Relaxed surfaces of GaVO2 (R-3m)

Miller indices refer to the conventional cell with roughly a = 3.0 Å, c = 19.1 Å. A slab's termination, or an adsorbate's site, needn't be the most stable one. Unless it was free, the lattice is the bulk crystal's, which may come from another functional.

A (0001) slab (8 Ga, 16 O and 8 V atoms), relaxed in RPBE:
32
Lattice="4.9834 0 0 0 5.8882 0 0 0 28.0712" pbc="T T F"
Ga 3.767 2.86 7.844
Ga 1.296 5.689 7.843
O 2.446 0.635 9.488
O 4.936 2.068 9.488
O 2.543 3.588 9.485
O 0.052 5.005 9.486
V 4.114 0.523 10.599
V 1.621 2.179 10.599
V 4.167 3.515 10.691
V 1.675 5.079 10.695
O 0.783 0.66 11.709
O 3.276 2.045 11.707
O 0.808 3.598 11.743
O 3.299 4.994 11.744
Ga 0.768 0.639 13.916
Ga 3.259 2.067 13.911
Ga 0.787 3.583 14.155
Ga 3.279 5.011 14.16
O 0.747 0.653 16.328
O 3.239 2.05 16.328
O 0.771 3.604 16.362
O 3.262 4.989 16.364
V 2.371 0.571 17.38
V 4.863 2.135 17.377
V 2.424 3.467 17.472
V 4.917 5.123 17.472
O 3.995 0.644 18.587
O 1.503 2.061 18.586
O 4.092 3.579 18.583
O 1.602 5.013 18.583
Ga 0.258 2.745 20.228
Ga 2.771 5.804 20.227

A (0001) slab with H added as an adsorbate (8 Ga, 1 H, 16 O and 8 V atoms, net moment 0.1 μB), relaxed in RPBE with the first 22 atoms held:
33
Lattice="4.9834 0 0 0 5.8882 0 0 0 28.0712" pbc="T T F"
Ga 3.767 2.86 6.594
Ga 1.296 5.689 6.593
O 2.446 0.635 8.238
O 4.936 2.068 8.238
O 2.543 3.588 8.235
O 0.052 5.005 8.236
V 4.114 0.523 9.349
V 1.621 2.179 9.349
V 4.167 3.515 9.441
V 1.675 5.079 9.445
O 0.783 0.66 10.459
O 3.276 2.045 10.457
O 0.808 3.598 10.493
O 3.299 4.994 10.494
Ga 0.768 0.639 12.666
Ga 3.259 2.067 12.661
Ga 0.787 3.583 12.905
Ga 3.279 5.011 12.91
O 0.747 0.653 15.078
O 3.239 2.05 15.078
O 0.771 3.604 15.112
O 3.262 4.989 15.114
V 2.419 0.559 16.191
V 4.861 2.163 16.158
V 2.441 3.451 16.198
V 4.893 5.146 16.207
O 4.06 3.609 17.231
O 4.054 0.669 17.251
O 1.548 2.044 17.311
O 1.594 4.977 17.307
Ga 0.96 2.234 19.281
Ga 2.147 4.767 19.287
H 1.525 0.558 19.73

A (0001) slab (8 Ga, 16 O and 8 V atoms), relaxed in RPBE with the first 22 atoms held:
32
Lattice="4.9834 0 0 0 5.8882 0 0 0 28.0712" pbc="T T F"
Ga 3.767 2.86 6.594
Ga 1.296 5.689 6.593
O 2.446 0.635 8.238
O 4.936 2.068 8.238
O 2.543 3.588 8.235
O 0.052 5.005 8.236
V 4.114 0.523 9.349
V 1.621 2.179 9.349
V 4.167 3.515 9.441
V 1.675 5.079 9.445
O 0.783 0.66 10.459
O 3.276 2.045 10.457
O 0.808 3.598 10.493
O 3.299 4.994 10.494
Ga 0.768 0.639 12.666
Ga 3.259 2.067 12.661
Ga 0.787 3.583 12.905
Ga 3.279 5.011 12.91
O 0.747 0.653 15.078
O 3.239 2.05 15.078
O 0.771 3.604 15.112
O 3.262 4.989 15.114
V 2.376 0.541 16.116
V 2.408 3.445 16.138
V 4.891 2.156 16.222
V 4.917 5.137 16.248
O 3.99 0.712 17.322
O 1.587 2.018 17.307
O 4 3.646 17.319
O 1.599 4.973 17.302
Ga 2.77 1.328 19.02
Ga 2.772 4.276 19.021

A (0001) slab with OH added as an adsorbate (8 Ga, 1 H, 17 O and 8 V atoms), relaxed in RPBE with the first 22 atoms held:
34
Lattice="4.9834 0 0 0 5.8882 0 0 0 28.0712" pbc="T T F"
Ga 3.767 2.86 6.594
Ga 1.296 5.689 6.593
O 2.446 0.635 8.238
O 4.936 2.068 8.238
O 2.543 3.588 8.235
O 0.052 5.005 8.236
V 4.114 0.523 9.349
V 1.621 2.179 9.349
V 4.167 3.515 9.441
V 1.675 5.079 9.445
O 0.783 0.66 10.459
O 3.276 2.045 10.457
O 0.808 3.598 10.493
O 3.299 4.994 10.494
Ga 0.768 0.639 12.666
Ga 3.259 2.067 12.661
Ga 0.787 3.583 12.905
Ga 3.279 5.011 12.91
O 0.747 0.653 15.078
O 3.239 2.05 15.078
O 0.771 3.604 15.112
O 3.262 4.989 15.114
V 4.874 2.168 16.144
V 2.407 0.553 16.196
V 2.433 3.445 16.205
V 4.9 5.158 16.223
O 4.055 0.676 17.242
O 4.072 3.611 17.211
O 1.535 2.04 17.303
O 1.602 4.98 17.303
Ga 0.687 2.36 19.317
Ga 2.336 4.743 19.36
O 1.362 0.554 20.025
H 1.279 0.533 20.994

A (0001) slab with OH added as an adsorbate (8 Ga, 1 H, 17 O and 8 V atoms), relaxed in RPBE with the first 22 atoms held:
34
Lattice="4.9834 0 0 0 5.8882 0 0 0 28.0712" pbc="T T F"
Ga 3.767 2.86 6.594
Ga 1.296 5.689 6.593
O 2.446 0.635 8.238
O 4.936 2.068 8.238
O 2.543 3.588 8.235
O 0.052 5.005 8.236
V 4.114 0.523 9.349
V 1.621 2.179 9.349
V 4.167 3.515 9.441
V 1.675 5.079 9.445
O 0.783 0.66 10.459
O 3.276 2.045 10.457
O 0.808 3.598 10.493
O 3.299 4.994 10.494
Ga 0.768 0.639 12.666
Ga 3.259 2.067 12.661
Ga 0.787 3.583 12.905
Ga 3.279 5.011 12.91
O 0.747 0.653 15.078
O 3.239 2.05 15.078
O 0.771 3.604 15.112
O 3.262 4.989 15.114
V 2.374 0.531 16.162
V 4.896 2.15 16.165
V 2.422 3.452 16.213
V 4.925 5.148 16.229
O 1.564 2.029 17.215
O 1.569 4.983 17.234
O 4.025 0.682 17.303
O 4.106 3.606 17.299
Ga 4.957 3.411 19.344
Ga 3.295 1.032 19.353
O 4.012 5.114 20.039
H 3.997 5.107 21.012

A (0001) slab (8 Ga, 16 O and 8 V atoms, net moment 0.1 μB), relaxed in RPBE with the first 22 atoms held:
32
Lattice="4.9834 0 0 0 5.8882 0 0 0 28.0712" pbc="T T F"
Ga 3.767 2.86 6.594
Ga 1.296 5.689 6.593
O 2.446 0.635 8.238
O 4.936 2.068 8.238
O 2.543 3.588 8.235
O 0.052 5.005 8.236
V 4.114 0.523 9.349
V 1.621 2.179 9.349
V 4.167 3.515 9.441
V 1.675 5.079 9.445
O 0.783 0.66 10.459
O 3.276 2.045 10.457
O 0.808 3.598 10.493
O 3.299 4.994 10.494
Ga 0.768 0.639 12.666
Ga 3.259 2.067 12.661
Ga 0.787 3.583 12.905
Ga 3.279 5.011 12.91
O 0.747 0.653 15.078
O 3.239 2.05 15.078
O 0.771 3.604 15.112
O 3.262 4.989 15.114
V 4.869 2.165 16.133
V 2.385 0.569 16.185
V 2.407 3.438 16.179
V 4.912 5.12 16.211
O 4.066 0.676 17.34
O 1.497 2.024 17.329
O 4.012 3.614 17.335
O 1.598 4.982 17.327
Ga 0.197 1.548 18.986
Ga 2.833 4.463 18.979

A (01-15) slab (24 Ga, 48 O and 24 V atoms, net moment 1.5 μB), relaxed in r2SCAN:
96
Lattice="5.7924 0 0 0 15.1419 0 0 0 26.848" pbc="T T F"
Ga 4.398 0.933 7.2
Ga 5.739 8.504 7.2
O 3.016 2.208 8.112
O 1.328 9.779 8.112
O 5.759 2.189 8.152
O 4.378 9.76 8.152
O 2.789 4.937 8.291
O 5.739 4.928 8.279
O 1.555 12.508 8.291
O 4.398 12.499 8.279
V 1.428 3.545 8.356
V 2.917 11.116 8.356
V 4.312 3.648 8.453
V 0.033 11.219 8.453
Ga 2.842 6.012 9.831
Ga 5.765 6 9.819
Ga 1.502 13.583 9.831
Ga 4.372 13.571 9.819
O 4.389 0.332 10.079
V 0.095 1.759 10.139
V 2.982 1.769 10.138
O 5.748 7.903 10.079
V 1.362 9.34 10.138
V 4.249 9.33 10.139
O 1.499 0.323 10.172
O 1.553 3.173 10.193
O 2.846 7.894 10.172
O 2.791 10.744 10.193
O 4.452 3.18 10.256
O 5.685 10.751 10.256
Ga 1.435 4.849 11.632
Ga 4.331 4.819 11.611
Ga 0.014 12.39 11.611
Ga 2.91 12.42 11.632
O 2.905 1.727 12.089
O 5.779 1.778 12.138
O 1.439 9.298 12.089
O 4.358 9.349 12.138
V 1.43 0.388 12.316
V 4.315 0.436 12.251
V 0.029 8.007 12.251
V 2.914 7.959 12.316
O 4.401 6.62 12.549
O 5.735 14.191 12.549
O 1.415 6.615 12.591
O 2.93 14.186 12.591
Ga 0.026 3.44 13.333
Ga 4.318 11.011 13.333
Ga 2.922 3.674 13.515
Ga 1.422 11.245 13.515
O 1.505 0.494 14.299
O 4.311 0.499 14.257
O 0.033 8.07 14.257
O 2.839 8.065 14.299
V 4.326 6.726 14.532
V 0.018 14.297 14.532
V 1.419 6.678 14.596
V 2.925 14.249 14.596
O 2.883 5.336 14.71
O 1.461 12.907 14.71
O 0.009 5.387 14.759
O 4.335 12.958 14.759
Ga 1.435 2.295 15.237
Ga 4.331 2.265 15.216
Ga 0.013 9.836 15.216
Ga 2.91 9.866 15.237
O 1.555 3.934 16.592
O 2.789 11.505 16.592
O 4.449 3.941 16.655
V 0.086 5.345 16.71
V 2.991 5.356 16.709
O 4.395 6.791 16.676
O 5.687 11.512 16.655
V 1.353 12.926 16.709
V 4.259 12.916 16.71
O 5.742 14.362 16.676
O 1.492 6.782 16.769
O 2.852 14.353 16.769
Ga 2.868 1.114 17.029
Ga 5.738 1.102 17.017
Ga 1.476 8.685 17.029
Ga 4.398 8.673 17.017
V 1.416 3.466 18.395
V 2.929 11.037 18.395
V 4.324 3.569 18.492
V 0.021 11.14 18.492
O 2.843 2.186 18.569
O 5.686 2.177 18.557
O 4.451 9.748 18.557
O 1.502 9.757 18.569
O 0.12 4.906 18.736
O 2.862 4.925 18.696
O 1.482 12.496 18.696
O 4.224 12.477 18.736
Ga 1.502 6.181 19.647
Ga 2.843 13.752 19.647
